Relaxed structures from a DFT study of SiH2F adsorbed on Mo(111)

They can include metastable forms and reference structures, such as a clean host or a free molecule. Learned potentials proposed many of the starting structures, and made any amorphous part.

A slab (FH2Mo84Si), relaxed in rev-vdW-DF2 with the first 42 atoms held:
88
Lattice="11.7814 0 0 -5.8907 10.203 0 0 0 25" pbc="T T F"
Mo 9.257 0.486 6
Mo 1.683 1.943 6
Mo 5.891 3.401 6
Mo -1.683 4.859 6
Mo 2.525 6.316 6
Mo 6.732 7.774 6
Mo -0.841 9.231 6
Mo 6.732 0.972 6.909
Mo -0.841 2.429 6.909
Mo 3.366 3.887 6.909
Mo 7.574 5.344 6.909
Mo 0 6.802 6.909
Mo 4.208 8.26 6.909
Mo -3.366 9.717 6.909
Mo 0 0 7.818
Mo 4.208 1.458 7.818
Mo 8.415 2.915 7.818
Mo 0.842 4.373 7.818
Mo 5.049 5.83 7.818
Mo -2.525 7.288 7.818
Mo 1.683 8.745 7.818
Mo 9.257 0.486 8.727
Mo 1.683 1.943 8.727
Mo 5.891 3.401 8.727
Mo -1.683 4.859 8.727
Mo 2.525 6.316 8.727
Mo 6.732 7.774 8.727
Mo -0.841 9.231 8.727
Mo 6.732 0.972 9.636
Mo -0.841 2.429 9.636
Mo 3.366 3.887 9.636
Mo 7.574 5.344 9.636
Mo 0 6.802 9.636
Mo 4.208 8.26 9.636
Mo -3.366 9.717 9.636
Mo 0 0 10.545
Mo 4.208 1.458 10.545
Mo 8.415 2.915 10.545
Mo 0.842 4.373 10.545
Mo 5.049 5.83 10.545
Mo -2.525 7.288 10.545
Mo 1.683 8.745 10.545
Mo 9.258 0.487 11.467
Mo 1.684 1.944 11.466
Mo 5.891 3.399 11.47
Mo -1.688 4.861 11.467
Mo 2.522 6.315 11.454
Mo 6.735 7.774 11.466
Mo -0.84 9.233 11.468
Mo 6.728 0.969 12.4
Mo -0.845 2.422 12.396
Mo 3.369 3.879 12.402
Mo 7.575 5.342 12.4
Mo -0.007 6.8 12.4
Mo 4.209 8.256 12.4
Mo -3.367 9.714 12.403
Mo 4.204 1.464 13.294
Mo 8.408 2.913 13.295
Mo 0.831 4.366 13.279
Mo 5.044 5.834 13.27
Mo -2.522 7.287 13.296
Mo 1.685 8.743 13.27
Mo 5.881 10.2 13.293
Mo 2.52 6.311 14.186
Mo 9.226 0.478 14.285
Mo 1.665 1.943 14.284
Mo 5.89 3.428 14.296
Mo -1.676 4.845 14.29
Mo 6.74 7.755 14.281
Mo -0.828 9.245 14.291
Mo 6.724 0.973 15.029
Mo -0.85 2.422 15.024
Mo 3.362 3.862 15.031
Mo 7.57 5.345 15.03
Mo -0.026 6.803 15.032
Mo 4.231 8.284 15.033
Mo -3.371 9.714 15.019
Mo 8.407 2.914 15.746
Mo 11.777 0.001 15.752
Mo 4.198 1.462 15.751
Mo 0.799 4.335 15.787
Mo 5.04 5.84 15.824
Mo -2.524 7.293 15.751
Mo 1.675 8.737 15.821
Si 2.61 6.422 16.647
H 4.022 6.174 17.436
H 2.154 7.779 17.436
F 1.73 5.396 17.709

A slab (FH2Mo84Si), relaxed in rev-vdW-DF2 with the first 42 atoms held:
88
Lattice="11.7814 0 0 -5.8907 10.203 0 0 0 25" pbc="T T F"
Mo 9.257 0.486 6
Mo 1.683 1.943 6
Mo 5.891 3.401 6
Mo -1.683 4.859 6
Mo 2.525 6.316 6
Mo 6.732 7.774 6
Mo -0.841 9.231 6
Mo 6.732 0.972 6.909
Mo -0.841 2.429 6.909
Mo 3.366 3.887 6.909
Mo 7.574 5.344 6.909
Mo 0 6.802 6.909
Mo 4.208 8.26 6.909
Mo -3.366 9.717 6.909
Mo 0 0 7.818
Mo 4.208 1.458 7.818
Mo 8.415 2.915 7.818
Mo 0.842 4.373 7.818
Mo 5.049 5.83 7.818
Mo -2.525 7.288 7.818
Mo 1.683 8.745 7.818
Mo 9.257 0.486 8.727
Mo 1.683 1.943 8.727
Mo 5.891 3.401 8.727
Mo -1.683 4.859 8.727
Mo 2.525 6.316 8.727
Mo 6.732 7.774 8.727
Mo -0.841 9.231 8.727
Mo 6.732 0.972 9.636
Mo -0.841 2.429 9.636
Mo 3.366 3.887 9.636
Mo 7.574 5.344 9.636
Mo 0 6.802 9.636
Mo 4.208 8.26 9.636
Mo -3.366 9.717 9.636
Mo 0 0 10.545
Mo 4.208 1.458 10.545
Mo 8.415 2.915 10.545
Mo 0.842 4.373 10.545
Mo 5.049 5.83 10.545
Mo -2.525 7.288 10.545
Mo 1.683 8.745 10.545
Mo 9.255 0.486 11.467
Mo 1.683 1.941 11.466
Mo 5.889 3.4 11.466
Mo -1.681 4.859 11.467
Mo 2.524 6.315 11.465
Mo 6.733 7.774 11.464
Mo -0.843 9.232 11.467
Mo 4.207 8.252 12.339
Mo 6.731 0.961 12.396
Mo -0.841 2.418 12.395
Mo 3.365 3.884 12.399
Mo 7.571 5.34 12.4
Mo -0.002 6.804 12.404
Mo -3.371 9.72 12.4
Mo 4.205 1.456 13.295
Mo 8.409 2.915 13.293
Mo 0.829 4.37 13.296
Mo 5.044 5.835 13.293
Mo -2.525 7.29 13.296
Mo 1.696 8.738 13.297
Mo 5.874 10.183 13.294
Mo 9.252 0.479 14.215
Mo 1.671 1.93 14.278
Mo 5.877 3.403 14.285
Mo -1.693 4.856 14.282
Mo 2.491 6.319 14.258
Mo 6.745 7.79 14.257
Mo -0.831 9.221 14.28
Mo 6.728 0.966 15.028
Mo -0.848 2.418 15.03
Mo 3.352 3.896 15.017
Mo 7.562 5.355 15.022
Mo -0.008 6.808 15.037
Mo 4.216 8.209 15.021
Mo -3.374 9.725 15.029
Mo 4.188 1.455 15.746
Mo 8.392 2.931 15.738
Mo 0.837 4.362 15.746
Mo -2.525 7.289 15.75
Mo -0.015 0.065 15.836
Mo 5.045 5.816 15.761
Mo 1.644 8.79 15.839
Si 3.879 9.183 17.246
H 10.589 0.371 17.39
H 2.374 9.764 17.396
F 4.09 8.588 18.744
